Relaxed structures: Fm-3m CaF2(111) on Fd-3m Ge(111)

1 cell of CaF2(111) on 1 of Ge(111), with [01-1] along [10-1]; the film is strained by +4.3% and +4.3% in the plane and −3.9% along its normal. The learned potential PET-MAD placed the film on the substrate, for up to three pairs of terminations. DFT then relaxed up to 6 Å on each side of the interface, with the rest of the substrate held and the rest of the film rigid, and the same atoms of each slab alone.

The strained slab of Fm-3m CaF2(111) alone (6 Ca and 12 F atoms), relaxed in r2SCAN+rVV10:
18
Lattice="4.0008 0 0 -2.0004 3.4648 0 0 0 30.24" pbc="T T F"
F 0.074 0.033 6.863
Ca 2.066 1.183 7.593
F 0.071 2.34 8.322
F 2.071 1.184 9.877
Ca 0.067 2.336 10.598
F 0.071 0.026 11.312
F 0.068 2.337 12.902
Ca 0.068 0.027 13.614
F 2.069 1.183 14.326
F 0.068 0.028 15.914
Ca 2.068 1.182 16.625
F 0.068 2.337 17.337
F 2.071 1.183 18.927
Ca 0.067 2.333 19.642
F 0.07 0.03 20.362
F 0.072 2.342 21.918
Ca 0.073 0.028 22.646
F 2.07 1.19 23.377
